Relaxed crystal structures

Sb12SiO20 (I23), relaxed in r2SCAN:
{"group": "I23", "cell": {"a": 9.932}, "sites": [["Sb", "24f", 0.0231, 0.174, 0.3187], ["Si", "2a", 0, 0, 0], ["O", "8c", 0.194, 0.194, 0.194], ["O", "8c", 0.4041, 0.4041, 0.4041], ["O", "24f", 0.0184, 0.3599, 0.7365]]}

Tl12Si5O16 (I23), relaxed in r2SCAN:
{"group": "I23", "cell": {"a": 11.061}, "sites": [["Tl", "24f", 0.0695, 0.1385, 0.3588], ["Si", "2a", 0, 0, 0], ["Si", "8c", 0.3309, 0.3309, 0.3309], ["O", "8c", 0.4167, 0.4167, 0.4167], ["O", "24f", 0.0785, 0.2672, 0.768]]}

Tl12SiO4(TeO3)4 (I-43m), relaxed in r2SCAN:
{"group": "I-43m", "cell": {"a": 11.105}, "sites": [["Tl", "24g", 0.1059, 0.1059, 0.3549], ["Si", "2a", 0, 0, 0], ["Te", "8c", 0.3278, 0.3278, 0.3278], ["O", "8c", 0.0872, 0.0872, 0.0872], ["O", "24g", 0.1625, 0.1625, 0.6582]]}

Bi12ZnO20 (I23), relaxed in r2SCAN:
{"group": "I23", "cell": {"a": 10.089}, "sites": [["Bi", "24f", 0.0067, 0.1733, 0.3146], ["Zn", "2a", 0, 0, 0], ["O", "8c", 0.1869, 0.1869, 0.1869], ["O", "8c", 0.386, 0.386, 0.386], ["O", "24f", 0.0145, 0.3669, 0.7491]]}

Bi13O20 (I23), relaxed in r2SCAN:
{"group": "I23", "cell": {"a": 10.322}, "sites": [["Bi", "24f", 0.016, 0.1772, 0.3211], ["Bi", "2a", 0, 0, 0], ["O", "8c", 0.1867, 0.1867, 0.1867], ["O", "8c", 0.3813, 0.3813, 0.3813], ["O", "24f", 0.0091, 0.3665, 0.7417]]}

TlBi12O20 (I23), relaxed in r2SCAN:
{"group": "I23", "cell": {"a": 10.225}, "sites": [["Bi", "24f", 0.0105, 0.1753, 0.3183], ["Tl", "2a", 0, 0, 0], ["O", "8c", 0.1835, 0.1835, 0.1835], ["O", "8c", 0.3777, 0.3777, 0.3777], ["O", "24f", 0.0106, 0.3667, 0.7439]]}

TlBi12O20 (I23), relaxed in PBEsol:
{"group": "I23", "cell": {"a": 10.158}, "sites": [["Bi", "24f", 0.0094, 0.174, 0.3192], ["Tl", "2a", 0, 0, 0], ["O", "8c", 0.1828, 0.1828, 0.1828], ["O", "8c", 0.377, 0.377, 0.377], ["O", "24f", 0.0092, 0.3675, 0.7472]]}

Bi12TeO20 (I23), relaxed in PBEsol:
{"group": "I23", "cell": {"a": 10.241}, "sites": [["Bi", "24f", 0.0148, 0.1763, 0.3214], ["Te", "2a", 0, 0, 0], ["O", "8c", 0.1887, 0.1887, 0.1887], ["O", "8c", 0.3843, 0.3843, 0.3843], ["O", "24f", 0.0077, 0.368, 0.7452]]}
